Relaxed structures from a DFT study of Au substituting for Si at the Σ7 (321)[-111] symmetric tilt grain boundary in diamond-cubic Si

They can include metastable forms and reference structures, such as a clean host or a free molecule. Learned potentials proposed many of the starting structures, and made any amorphous part.

A periodic cell (AuSi251, net moment 1 μB), relaxed in r2SCAN:
252
Lattice="12.5729 -5.8805 0 3.1432 11.7609 0 0 0 30.6674" pbc="T T T"
Si 6.676 -1.77 0.158
Si 3.533 4.109 0.159
Si 12.964 4.108 0.166
Si 5.876 0.255 0.954
Si 2.733 6.135 0.954
Si 12.164 6.135 0.955
Si 3.553 0.427 1.092
Si 12.984 0.427 1.09
Si 9.842 6.308 1.089
Si 13.009 -3.336 1.237
Si 9.866 2.545 1.235
Si 6.721 8.426 1.232
Si 2.772 2.524 1.689
Si 12.202 2.522 1.692
Si 9.057 8.405 1.685
Si 9.789 -1.379 2.043
Si 6.645 4.501 2.038
Si 3.501 10.377 2.061
Si 12.121 -1.383 2.212
Si 8.977 4.498 2.208
Si 5.835 10.377 2.213
Si 12.251 -5.083 2.742
Si 9.107 0.799 2.738
Si 5.963 6.678 2.731
Si 6.78 0.814 2.994
Si 3.637 6.694 2.994
Si 13.068 6.695 2.995
Si 9.04 -2.971 3.62
Si 5.896 2.909 3.617
Si 2.754 8.781 3.643
Si 6.691 -2.942 3.81
Si 3.549 2.939 3.815
Si 12.978 2.935 3.82
Si 3.549 -0.9 4.379
Si 12.98 -0.898 4.377
Si 5.92 -0.836 4.447
Si 2.777 5.047 4.449
Si 9.837 4.983 4.371
Si 12.207 5.045 4.446
Si 0.427 1.206 5.008
Si 9.858 1.209 5.005
Si 6.713 7.085 4.995
Si 2.767 1.194 5.159
Si 12.198 1.192 5.166
Si 9.053 7.073 5.152
Si 12.212 -2.589 5.813
Si 9.851 -2.544 5.791
Si 6.708 3.335 5.787
Si 9.069 3.294 5.806
Si 3.563 9.201 5.823
Si 5.924 9.163 5.807
Si 9.063 -0.453 6.523
Si 5.918 5.427 6.515
Si 15.348 5.422 6.525
Si 6.702 -0.433 6.608
Si 3.559 5.45 6.612
Si 12.989 5.45 6.607
Si 9.056 -4.2 7.276
Si 3.557 1.622 7.332
Si 12.986 1.621 7.344
Si 5.913 1.678 7.272
Si 2.77 7.545 7.33
Si 9.843 7.504 7.323
Si 12.993 -2.172 8.002
Si 5.917 -2.141 8.027
Si 2.774 3.746 8.03
Si 9.851 3.714 7.994
Si 12.206 3.747 8.031
Si 6.705 9.573 7.992
Si 0.415 -0.076 8.739
Si 2.775 -0.101 8.739
Si 9.846 -0.062 8.739
Si 6.701 5.815 8.728
Si 12.209 -0.084 8.774
Si 9.063 5.801 8.752
Si 12.199 -3.859 9.438
Si 9.841 -3.778 9.447
Si 9.058 2.036 9.436
Si 6.698 2.097 9.442
Si 5.91 7.901 9.449
Si 3.552 7.951 9.525
Si 6.693 -1.715 10.209
Si 3.553 4.17 10.213
Si 5.902 4.168 10.246
Si 12.984 4.179 10.211
Si 9.047 -1.707 10.261
Si 2.761 10.046 10.277
Si 3.575 0.297 10.909
Si 5.932 0.426 10.89
Si 9.859 6.225 10.928
Si 12.219 6.323 10.906
Si 13.005 0.332 10.958
Si 2.79 6.276 11.017
Si 2.77 2.396 11.535
Si 12.976 -3.467 11.611
Si 9.833 2.449 11.607
Si 12.203 2.444 11.595
Si 6.668 8.293 11.628
Si 9.045 8.315 11.599
Si 9.005 4.532 12.338
Si 12.164 -1.383 12.352
Si 5.86 10.383 12.354
Si 9.838 -1.284 12.488
Si 6.679 4.582 12.47
Si 3.537 10.442 12.513
Si 6.737 0.884 13.06
Si 13.009 6.804 13.082
Si 12.22 -5.06 13.191
Si 9.091 0.845 13.169
Si 5.927 6.688 13.211
Si 3.558 6.677 13.268
Si 3.727 2.701 13.623
Si 6.844 -3.021 13.691
Si 13.126 2.898 13.687
Si 6.005 2.93 14.029
Si 9.128 -2.91 14.059
Si 2.833 8.816 14.114
Si 5.899 -0.965 14.177
Si 12.175 4.95 14.183
Si 2.731 4.672 14.28
Si 13.004 -1.696 14.501
Si 9.896 4.251 14.455
Si 6.782 10.049 14.453
Si 13.004 -3.997 15.188
Si 9.813 1.958 15.156
Si 6.722 7.765 15.187
Si 2.75 1.637 15.429
Si 12.112 1.841 15.479
Si 9.032 7.658 15.51
Si 12.967 -0.145 16.201
Si 3.549 -0.337 16.294
Si 9.832 5.641 16.297
Si 5.874 -0.432 16.417
Si 12.15 5.48 16.424
Si 5.918 3.309 16.522
Au 2.836 5.543 16.494
Si 9.004 -2.527 16.565
Si 2.674 9.302 16.601
Si 3.593 3.301 16.803
Si 6.668 -2.515 17.026
Si 12.915 3.388 17.03
Si 12.209 -4.469 17.397
Si 9.085 1.386 17.373
Si 5.868 7.276 17.389
Si 9.878 -4.478 17.547
Si 6.762 1.367 17.535
Si 3.542 7.439 17.675
Si 9.809 -0.778 18.041
Si 6.581 5.093 18.049
Si 3.453 11.014 18.092
Si 2.635 -0.813 18.34
Si 12.154 -0.761 18.283
Si 8.91 5.084 18.326
Si 12.988 -2.858 18.924
Si 2.765 3.031 18.999
Si 9.802 2.992 18.954
Si 6.674 8.856 18.96
Si 12.148 2.972 19.155
Si 9.025 8.837 19.15
Si 3.51 0.9 19.712
Si 5.881 0.912 19.691
Si 12.159 6.795 19.707
Si 12.934 0.874 19.792
Si 9.789 6.727 19.777
Si 2.722 6.835 19.781
Si 9.025 -1.188 20.313
Si 5.853 4.683 20.321
Si 15.282 4.692 20.349
Si 6.678 -1.176 20.477
Si 3.515 4.712 20.452
Si 12.942 4.708 20.497
Si 9.799 -3.273 21.127
Si 12.165 -3.305 21.099
Si 6.638 2.599 21.133
Si 8.997 2.554 21.123
Si 5.864 8.436 21.129
Si 3.505 8.508 21.197
Si 0.368 0.481 21.841
Si 6.649 6.339 21.847
Si 12.147 0.444 21.943
Si 2.729 0.471 21.89
Si 9.792 0.464 21.851
Si 9.008 6.316 21.937
Si 12.944 -1.666 22.605
Si 3.523 -1.647 22.581
Si 9.796 4.207 22.611
Si 2.728 4.26 22.632
Si 5.881 -1.614 22.651
Si 12.152 4.263 22.667
Si 9.011 -3.704 23.316
Si 3.504 2.144 23.349
Si 5.858 2.172 23.321
Si 12.937 2.144 23.367
Si 9.797 8.022 23.352
Si 2.718 8.066 23.364
Si 6.648 0.086 24.088
Si 9.008 0.064 24.063
Si 5.865 5.942 24.058
Si 3.504 5.961 24.078
Si 12.937 5.97 24.087
Si 15.3 5.954 24.058
Si 12.158 -2.101 24.776
Si 9.798 -2.031 24.765
Si 6.652 3.847 24.765
Si 9.011 3.776 24.78
Si 3.517 9.747 24.785
Si 5.876 9.675 24.76
Si 2.726 1.701 25.532
Si 12.157 1.701 25.544
Si 9.017 7.582 25.532
Si 12.95 -4.172 25.589
Si 9.807 1.705 25.588
Si 6.666 7.594 25.571
Si 3.49 -0.439 26.236
Si 12.92 -0.441 26.238
Si 9.776 5.44 26.236
Si 5.848 -0.34 26.265
Si 2.706 5.537 26.258
Si 12.136 5.542 26.264
Si 6.652 -2.444 26.918
Si 9.023 -2.443 26.938
Si 3.507 3.435 26.919
Si 5.878 3.436 26.938
Si 12.94 3.441 26.923
Si 2.739 9.329 26.953
Si 9.842 -4.524 27.682
Si 6.699 1.356 27.682
Si 3.556 7.239 27.676
Si 12.168 -4.598 27.819
Si 9.024 1.281 27.817
Si 5.883 7.167 27.805
Si 2.698 -0.912 28.416
Si 12.128 -0.913 28.417
Si 8.985 4.968 28.415
Si 9.769 -0.845 28.51
Si 6.625 5.039 28.504
Si 3.483 10.92 28.527
Si 2.578 3.008 29.017
Si 12.01 3.012 29.02
Si 8.866 8.89 29.015
Si 12.868 -2.966 29.393
Si 9.726 2.914 29.391
Si 6.582 8.795 29.386
Si 3.523 0.953 29.517
Si 12.954 0.954 29.516
Si 9.809 6.833 29.515
Si 5.793 1.664 29.794
Si 2.653 7.542 29.792
Si 12.079 7.543 29.795
Si 8.986 -1.914 30.502
Si 5.842 3.969 30.498
Si 2.701 9.843 30.516

A periodic cell (AuSi251, net moment 1 μB), relaxed in r2SCAN:
252
Lattice="12.5729 -5.8805 0 3.1432 11.7609 0 0 0 30.6674" pbc="T T T"
Si 6.681 -1.772 0.16
Si 3.54 4.108 0.165
Si 12.968 4.11 0.157
Si 5.878 0.251 0.959
Si 2.735 6.132 0.958
Si 12.164 6.134 0.953
Si 3.557 0.428 1.095
Si 12.986 0.43 1.09
Si 9.842 6.309 1.091
Si 13.012 -3.328 1.238
Si 9.867 2.549 1.234
Si 6.724 8.427 1.233
Si 2.775 2.525 1.691
Si 12.203 2.527 1.684
Si 9.06 8.406 1.687
Si 9.788 -1.373 2.041
Si 6.645 4.506 2.046
Si 3.502 10.387 2.041
Si 12.12 -1.377 2.21
Si 8.977 4.501 2.209
Si 5.834 10.378 2.208
Si 12.248 -5.075 2.73
Si 9.106 0.806 2.734
Si 5.963 6.685 2.735
Si 6.78 0.822 2.994
Si 3.637 6.703 2.993
Si 13.066 6.704 2.988
Si 9.036 -2.964 3.616
Si 5.894 2.915 3.623
Si 2.75 8.797 3.616
Si 6.689 -2.933 3.812
Si 3.547 2.947 3.815
Si 12.976 2.95 3.808
Si 3.546 -0.889 4.369
Si 12.976 -0.883 4.37
Si 5.916 -0.826 4.444
Si 9.832 4.996 4.372
Si 2.773 5.055 4.443
Si 12.202 5.058 4.44
Si 0.421 1.222 4.992
Si 9.851 1.225 4.998
Si 6.708 7.102 4.999
Si 2.76 1.2 5.151
Si 12.191 1.208 5.15
Si 9.048 7.087 5.156
Si 12.205 -2.575 5.798
Si 9.844 -2.53 5.784
Si 6.701 3.349 5.793
Si 9.061 3.308 5.806
Si 3.559 9.231 5.784
Si 5.919 9.186 5.804
Si 9.053 -0.438 6.51
Si 5.91 5.443 6.515
Si 15.34 5.444 6.506
Si 6.694 -0.415 6.604
Si 3.551 5.465 6.602
Si 12.98 5.47 6.599
Si 9.046 -4.182 7.272
Si 3.545 1.634 7.322
Si 12.977 1.647 7.321
Si 5.9 1.693 7.278
Si 9.834 7.524 7.329
Si 2.76 7.577 7.268
Si 12.983 -2.152 7.983
Si 5.908 -2.115 8.027
Si 9.837 3.733 7.993
Si 2.764 3.754 8.014
Si 12.191 3.767 8.018
Si 6.697 9.61 7.992
Si 12.194 -0.063 8.738
Si 0.402 -0.041 8.717
Si 9.833 -0.042 8.722
Si 6.69 5.837 8.73
Si 2.764 -0.066 8.756
Si 9.051 5.822 8.759
Si 9.829 -3.756 9.442
Si 12.188 -3.827 9.425
Si 9.035 2.049 9.425
Si 5.901 7.933 9.432
Si 3.542 8.003 9.437
Si 6.679 2.117 9.451
Si 6.684 -1.68 10.208
Si 9.034 -1.684 10.249
Si 3.539 4.183 10.191
Si 12.962 4.202 10.196
Si 2.74 10.078 10.233
Si 5.889 4.192 10.252
Si 3.559 0.353 10.937
Si 12.987 0.359 10.91
Si 5.918 0.455 10.919
Si 9.845 6.242 10.939
Si 2.774 6.32 10.87
Si 12.202 6.344 10.899
Si 12.955 -3.423 11.599
Si 2.755 2.455 11.587
Si 9.798 2.452 11.597
Si 12.162 2.456 11.558
Si 6.675 8.339 11.605
Si 9.044 8.349 11.594
Si 12.138 -1.333 12.327
Si 8.996 4.535 12.348
Si 5.839 10.414 12.348
Si 9.814 -1.266 12.479
Si 6.671 4.607 12.484
Si 3.512 10.489 12.456
Si 3.576 6.77 13.033
Si 6.703 0.918 13.107
Si 12.984 6.809 13.079
Si 12.201 -5.022 13.165
Si 9.066 0.855 13.181
Si 5.931 6.734 13.168
Si 13.093 2.863 13.643
Si 6.81 -2.977 13.7
Si 3.685 2.866 13.689
Si 2.803 8.801 13.957
Si 9.101 -2.893 14.055
Si 5.968 2.976 14.063
Si 5.835 -0.93 14.222
Si 2.756 4.932 14.173
Si 12.174 4.928 14.167
Si 13.057 -1.626 14.43
Si 3.567 -1.669 14.476
Si 9.905 4.218 14.458
Si 12.967 -3.917 15.14
Si 9.865 1.915 15.173
Si 6.708 7.786 15.174
Si 2.698 1.783 15.498
Si 12.183 1.782 15.486
Si 9.019 7.649 15.495
Si 3.417 -0.269 16.306
Si 12.981 -0.246 16.28
Si 9.836 5.626 16.284
Si 2.73 5.456 16.418
Si 12.16 5.45 16.41
Si 2.778 9.231 16.365
Si 5.785 -0.436 16.474
Si 8.967 -2.532 16.562
Si 5.836 3.332 16.574
Si 6.626 -2.524 17.028
Si 3.501 3.353 17.023
Si 13.013 3.375 16.989
Si 12.189 -4.473 17.317
Si 9.055 1.368 17.377
Si 5.915 7.247 17.38
Si 9.866 -4.492 17.527
Si 3.584 7.304 17.498
Si 6.707 1.375 17.559
Si 9.75 -0.806 18.069
Si 6.611 5.072 18.075
Au 3.4 10.887 18.052
Si 12.081 -0.82 18.319
Si 8.942 5.056 18.325
Si 2.65 -0.851 18.421
Si 12.954 -2.933 18.937
Si 9.849 2.968 18.941
Si 6.686 8.809 18.982
Si 2.73 2.938 19.149
Si 12.219 2.948 19.113
Si 9.043 8.797 19.165
Si 5.884 0.888 19.733
Si 2.748 6.804 19.68
Si 12.198 6.761 19.701
Si 3.506 0.836 19.822
Si 12.952 0.834 19.768
Si 9.823 6.687 19.786
Si 9.011 -1.223 20.336
Si 5.864 4.659 20.338
Si 2.862 10.578 20.418
Si 6.668 -1.209 20.502
Si 3.521 4.697 20.477
Si 13.045 4.683 20.458
Si 12.164 -3.351 21.122
Si 9.803 -3.307 21.142
Si 9.035 2.536 21.114
Si 6.668 2.583 21.151
Si 3.529 8.448 21.174
Si 5.885 8.393 21.156
Si 9.811 0.441 21.849
Si 12.172 0.421 21.931
Si 0.393 0.468 21.938
Si 6.677 6.302 21.866
Si 9.036 6.286 21.945
Si 2.747 0.427 21.987
Si 12.958 -1.691 22.605
Si 9.846 4.183 22.604
Si 12.213 4.245 22.639
Si 6.677 10.065 22.628
Si 5.888 -1.645 22.677
Si 2.742 4.249 22.658
Si 9.023 -3.731 23.329
Si 5.891 2.158 23.339
Si 3.539 2.137 23.38
Si 12.96 2.119 23.359
Si 2.741 8.019 23.35
Si 9.812 7.993 23.367
Si 9.029 0.045 24.064
Si 6.668 0.065 24.098
Si 3.525 5.934 24.106
Si 5.887 5.917 24.076
Si 12.955 5.945 24.096
Si 15.314 5.94 24.122
Si 9.815 -2.05 24.768
Si 12.174 -2.118 24.78
Si 6.689 3.83 24.778
Si 9.05 3.759 24.778
Si 5.887 9.638 24.795
Si 3.529 9.71 24.781
Si 12.176 1.685 25.539
Si 9.031 7.56 25.547
Si 12.971 -4.177 25.623
Si 2.748 1.69 25.554
Si 9.828 1.685 25.591
Si 6.681 7.565 25.597
Si 3.506 -0.455 26.247
Si 12.936 -0.456 26.24
Si 9.795 5.421 26.245
Si 5.865 -0.356 26.274
Si 2.721 5.519 26.279
Si 12.15 5.525 26.27
Si 6.666 -2.459 26.924
Si 9.037 -2.455 26.941
Si 3.53 3.422 26.936
Si 5.902 3.424 26.948
Si 12.953 3.423 26.922
Si 2.751 9.303 26.951
Si 9.856 -4.535 27.685
Si 6.714 1.341 27.691
Si 3.568 7.221 27.691
Si 12.181 -4.602 27.839
Si 9.039 1.27 27.819
Si 5.894 7.149 27.824
Si 2.709 -0.921 28.424
Si 12.14 -0.92 28.419
Si 8.996 4.957 28.422
Si 9.781 -0.855 28.512
Si 6.639 5.025 28.518
Si 3.494 10.908 28.517
Si 2.589 3.002 29.027
Si 12.017 3.003 29.017
Si 8.873 8.883 29.019
Si 12.879 -2.968 29.404
Si 9.735 2.906 29.393
Si 6.59 8.786 29.394
Si 3.532 0.947 29.521
Si 12.962 0.949 29.515
Si 9.817 6.828 29.516
Si 5.802 1.658 29.799
Si 2.659 7.538 29.799
Si 12.085 7.54 29.793
Si 8.99 -1.917 30.502
Si 5.849 3.961 30.508
Si 2.705 9.843 30.504

A periodic cell (AuSi251, net moment 1 μB), relaxed in r2SCAN:
252
Lattice="12.5729 -5.8805 0 3.1432 11.7609 0 0 0 30.6674" pbc="T T T"
Si 12.967 4.123 0.142
Si 6.679 -1.765 0.156
Si 3.536 4.117 0.156
Si 5.885 0.261 0.955
Si 2.743 6.145 0.956
Si 12.171 6.144 0.953
Si 3.564 0.437 1.091
Si 12.994 0.442 1.096
Si 9.85 6.319 1.092
Si 13.016 -3.323 1.234
Si 9.875 2.56 1.236
Si 6.731 8.436 1.234
Si 2.78 2.534 1.686
Si 12.213 2.545 1.673
Si 9.067 8.415 1.688
Si 9.798 -1.361 2.039
Si 6.655 4.517 2.039
Si 3.514 10.401 2.03
Si 12.131 -1.369 2.21
Si 8.987 4.513 2.213
Si 5.845 10.391 2.208
Si 12.262 -5.065 2.731
Si 9.119 0.818 2.734
Si 5.978 6.696 2.736
Si 6.794 0.835 2.989
Si 3.652 6.72 2.99
Si 13.08 6.72 2.986
Si 9.054 -2.948 3.619
Si 5.909 2.929 3.617
Si 2.776 8.82 3.616
Si 6.708 -2.918 3.81
Si 3.563 2.962 3.807
Si 12.999 2.98 3.787
Si 3.569 -0.87 4.366
Si 12.995 -0.869 4.369
Si 5.937 -0.811 4.442
Si 9.854 5.013 4.373
Si 2.792 5.07 4.438
Si 12.224 5.08 4.444
Si 0.444 1.238 4.993
Si 9.877 1.242 4.995
Si 6.736 7.118 4.998
Si 12.217 1.238 5.113
Si 2.783 1.219 5.151
Si 9.076 7.105 5.162
Si 12.231 -2.561 5.806
Si 9.871 -2.51 5.787
Si 9.086 3.323 5.804
Si 6.726 3.366 5.784
Si 5.961 9.206 5.807
Si 3.598 9.261 5.785
Si 9.083 -0.418 6.515
Si 5.938 5.459 6.511
Si 15.371 5.472 6.523
Si 6.728 -0.395 6.599
Si 3.579 5.486 6.594
Si 13.011 5.498 6.604
Si 9.088 -4.153 7.289
Si 3.576 1.66 7.321
Si 5.931 1.711 7.271
Si 13.012 1.691 7.264
Si 9.874 7.545 7.335
Si 2.795 7.603 7.252
Si 5.98 -2.089 8.046
Si 13.013 -2.124 7.99
Si 9.87 3.75 7.989
Si 2.794 3.783 8.014
Si 12.225 3.792 8.014
Si 6.762 9.634 7.992
Si 0.441 -0.002 8.743
Si 2.802 -0.048 8.747
Si 9.874 -0.019 8.726
Si 12.23 -0.005 8.659
Si 6.725 5.854 8.723
Si 9.087 5.836 8.756
Si 6.714 2.137 9.442
Si 9.072 2.071 9.43
Si 3.599 8.036 9.411
Si 5.951 7.957 9.416
Si 12.236 -3.775 9.484
Si 9.88 -3.723 9.466
Si 6.777 -1.665 10.24
Si 3.562 4.226 10.193
Si 5.912 4.21 10.241
Si 12.997 4.238 10.195
Si 2.775 10.092 10.234
Si 9.157 -1.647 10.318
Si 13.007 0.41 10.795
Si 2.787 6.385 10.841
Si 3.61 0.338 10.919
Si 5.965 0.465 10.903
Si 9.88 6.249 10.937
Si 12.242 6.371 10.908
Si 12.22 2.478 11.54
Si 2.818 2.447 11.555
Si 9.847 2.467 11.603
Si 6.696 8.34 11.601
Si 9.077 8.351 11.591
Si 13.049 -3.433 11.663
Si 9.017 4.544 12.348
Si 5.873 10.419 12.345
Au 12.363 -1.181 12.455
Si 6.686 4.615 12.474
Si 3.545 10.467 12.469
Si 9.942 -1.216 12.592
Si 6.702 0.939 13.092
Si 3.542 6.786 13.052
Si 13.027 6.809 13.095
Si 12.245 -5.056 13.185
Si 9.076 0.888 13.191
Si 5.917 6.729 13.161
Si 6.856 -2.996 13.69
Si 3.645 2.884 13.674
Si 13.121 2.859 13.66
Si 2.829 8.837 14.046
Si 9.142 -2.89 14.071
Si 5.941 3.006 14.058
Si 2.577 4.915 14.078
Si 5.899 -0.945 14.184
Si 12.195 4.925 14.176
Si 3.632 -1.672 14.456
Si 9.92 4.231 14.459
Si 12.855 -1.869 14.642
Si 9.857 1.935 15.178
Si 6.714 7.782 15.156
Si 12.992 -4.133 15.257
Si 2.744 1.737 15.492
Si 12.164 1.727 15.462
Si 9.028 7.648 15.486
Si 3.549 -0.283 16.293
Si 12.892 -0.314 16.34
Si 2.642 5.396 16.348
Si 9.825 5.625 16.29
Si 5.87 -0.444 16.431
Si 12.143 5.418 16.424
Si 8.99 -2.574 16.581
Si 5.828 3.327 16.568
Si 2.68 9.192 16.558
Si 6.649 -2.542 17.025
Si 3.49 3.338 17.001
Si 12.919 3.31 17.008
Si 12.186 -4.583 17.446
Si 9.053 1.365 17.38
Si 5.883 7.229 17.353
Si 6.72 1.374 17.543
Si 3.535 7.208 17.487
Si 9.857 -4.539 17.56
Si 9.717 -0.82 18.087
Si 6.586 5.065 18.067
Si 3.445 10.895 18.106
Si 2.63 -0.845 18.328
Si 8.914 5.047 18.322
Si 12.034 -0.842 18.391
Si 6.643 8.816 18.944
Si 12.938 -2.942 18.971
Si 9.799 2.953 18.956
Si 2.714 2.923 19.133
Si 12.147 2.913 19.142
Si 8.995 8.792 19.142
Si 5.858 0.875 19.704
Si 2.711 6.739 19.681
Si 12.14 6.745 19.718
Si 3.487 0.814 19.771
Si 12.916 0.814 19.805
Si 9.771 6.688 19.782
Si 8.967 -1.237 20.343
Si 5.838 4.646 20.332
Si 15.269 4.623 20.358
Si 6.628 -1.222 20.49
Si 3.498 4.658 20.485
Si 12.928 4.653 20.493
Si 12.129 -3.369 21.137
Si 9.767 -3.32 21.143
Si 8.988 2.521 21.125
Si 6.627 2.563 21.139
Si 3.484 8.418 21.135
Si 5.844 8.394 21.12
Si 0.349 0.418 21.858
Si 2.708 0.405 21.935
Si 9.773 0.426 21.854
Si 6.634 6.304 21.852
Si 8.992 6.281 21.942
Si 12.132 0.402 21.957
Si 12.927 -1.71 22.618
Si 9.784 4.173 22.614
Si 6.637 10.054 22.606
Si 5.848 -1.653 22.665
Si 2.71 4.226 22.661
Si 12.139 4.223 22.666
Si 8.989 -3.74 23.33
Si 5.847 2.142 23.327
Si 2.702 8.008 23.325
Si 3.493 2.106 23.359
Si 12.921 2.104 23.371
Si 9.777 7.987 23.361
Si 8.994 0.036 24.067
Si 6.633 0.054 24.089
Si 3.491 5.928 24.093
Si 5.852 5.915 24.065
Si 12.921 5.934 24.089
Si 15.283 5.912 24.069
Si 9.785 -2.059 24.768
Si 12.144 -2.131 24.788
Si 6.642 3.821 24.768
Si 9.001 3.752 24.785
Si 5.856 9.632 24.779
Si 3.498 9.694 24.762
Si 2.717 1.675 25.541
Si 12.146 1.674 25.548
Si 9.003 7.557 25.542
Si 12.94 -4.203 25.591
Si 9.796 1.68 25.591
Si 6.653 7.561 25.587
Si 3.481 -0.465 26.238
Si 12.911 -0.466 26.245
Si 9.768 5.417 26.241
Si 5.839 -0.36 26.268
Si 2.696 5.516 26.27
Si 12.126 5.52 26.268
Si 6.643 -2.462 26.921
Si 9.014 -2.458 26.942
Si 3.5 3.415 26.922
Si 5.871 3.421 26.941
Si 12.93 3.418 26.919
Si 2.727 9.298 26.937
Si 9.836 -4.539 27.682
Si 6.692 1.341 27.683
Si 3.549 7.22 27.682
Si 12.162 -4.611 27.82
Si 9.018 1.271 27.821
Si 5.875 7.151 27.818
Si 2.694 -0.921 28.418
Si 12.122 -0.921 28.424
Si 8.979 4.961 28.42
Si 9.764 -0.855 28.508
Si 6.621 5.025 28.507
Si 3.479 10.903 28.502
Si 2.575 3.005 29.021
Si 12.004 3.006 29.016
Si 8.861 8.886 29.02
Si 12.865 -2.974 29.394
Si 9.721 2.91 29.393
Si 6.579 8.788 29.392
Si 3.52 0.949 29.516
Si 12.949 0.951 29.518
Si 9.806 6.831 29.516
Si 5.79 1.662 29.793
Si 2.647 7.542 29.791
Si 12.076 7.545 29.792
Si 8.987 -1.912 30.502
Si 5.844 3.967 30.502
Si 2.702 9.848 30.496
